Relaxed surfaces of ZrTi3N4 (Cmmm)

Miller indices refer to the conventional cell with roughly a = 6.1 Å, b = 8.6 Å, c = 3.0 Å. A slab's termination, or an adsorbate's site, needn't be the most stable one. Unless it was free, the lattice is the bulk crystal's, which may come from another functional.

A (201) slab (16 N, 12 Ti and 4 Zr atoms), relaxed in RPBE:
32
Lattice="6.1821 0 0 0.0057 6.1821 0 0 0 21.6594" pbc="T T F"
N 3.131 3.128 7.507
N 6.154 3.126 7.546
N 3.132 6.151 7.546
N 6.156 6.15 7.46
Zr 1.553 1.551 7.575
Ti 4.625 1.572 7.728
Ti 1.576 4.624 7.728
Ti 4.632 4.628 7.7
N 1.586 1.585 9.713
N 4.6 1.586 9.725
N 1.59 4.598 9.725
N 4.604 4.6 9.664
Zr 0.004 0.004 9.765
Ti 3.086 0.009 9.798
Ti 0.012 3.086 9.798
Ti 3.09 3.087 9.761
N 3.048 0.036 11.934
Ti 1.549 1.547 11.898
Ti 4.627 1.548 11.861
N 0.039 3.048 11.934
N 3.053 3.05 11.946
Ti 1.553 4.625 11.861
Zr 4.635 4.631 11.894
N 0.035 0.035 11.996
Ti 3.063 0.011 13.931
Ti 0.014 3.063 13.931
Ti 0.007 0.007 13.959
N 4.667 1.509 14.114
Zr 3.086 3.083 14.084
N 1.513 4.665 14.114
N 1.508 1.506 14.152
N 4.671 4.666 14.199

A (201) slab with CO added as an adsorbate (1 C, 16 N, 1 O, 12 Ti and 4 Zr atoms), relaxed in RPBE with the first 16 atoms held:
34
Lattice="6.1821 0 0 0.0057 6.1821 0 0 0 21.6594" pbc="T T F"
N 6.156 6.15 6.21
Zr 1.553 1.551 6.325
N 3.131 3.128 6.257
N 6.154 3.126 6.296
N 3.132 6.151 6.296
Ti 4.625 1.572 6.478
Ti 1.576 4.624 6.478
Ti 4.632 4.628 6.45
N 4.604 4.6 8.414
Zr 0.004 0.004 8.515
Ti 3.086 0.009 8.548
N 1.586 1.585 8.463
N 4.6 1.586 8.475
Ti 0.012 3.086 8.548
Ti 3.09 3.087 8.511
N 1.59 4.598 8.475
N 0.034 0.033 10.743
N 3.05 0.037 10.696
Ti 1.573 1.571 10.68
Ti 4.599 1.572 10.651
N 0.04 3.049 10.696
N 3.052 3.05 10.685
Ti 1.577 4.597 10.651
Zr 4.62 4.615 10.666
Ti 0.005 0.006 12.704
Ti 3.061 0.021 12.702
Ti 0.025 3.061 12.702
N 4.683 1.503 12.846
N 1.509 4.68 12.847
N 1.501 1.499 12.881
N 4.694 4.689 12.937
Zr 3.099 3.093 12.982
C 3.094 3.056 15.356
O 3.088 3.021 16.512

A (201) slab with CO added as an adsorbate (1 C, 16 N, 1 O, 12 Ti and 4 Zr atoms), relaxed in RPBE with the first 16 atoms held:
34
Lattice="6.1821 0 0 0.0057 6.1821 0 0 0 21.6594" pbc="T T F"
N 6.156 6.15 6.21
Zr 1.553 1.551 6.325
N 3.131 3.128 6.257
N 6.154 3.126 6.296
N 3.132 6.151 6.296
Ti 4.625 1.572 6.478
Ti 1.576 4.624 6.478
Ti 4.632 4.628 6.45
N 4.604 4.6 8.414
Zr 0.004 0.004 8.515
Ti 3.086 0.009 8.548
N 1.586 1.585 8.463
N 4.6 1.586 8.475
Ti 0.012 3.086 8.548
Ti 3.09 3.087 8.511
N 1.59 4.598 8.475
N 3.048 0.037 10.667
Ti 1.571 1.523 10.69
Ti 4.598 1.52 10.657
N 0.038 3.048 10.692
N 3.053 3.048 10.723
Zr 4.618 4.644 10.668
Ti 1.576 4.656 10.657
N 0.034 0.033 10.752
Ti 0.011 0.003 12.725
Ti 0.014 3.063 12.685
Ti 3.071 0.006 12.847
N 4.699 1.528 12.842
N 1.489 4.635 12.84
N 1.481 1.527 12.88
Zr 3.086 3.078 12.868
N 4.709 4.629 12.933
C 3.066 0.019 14.992
O 3.061 0.037 16.153
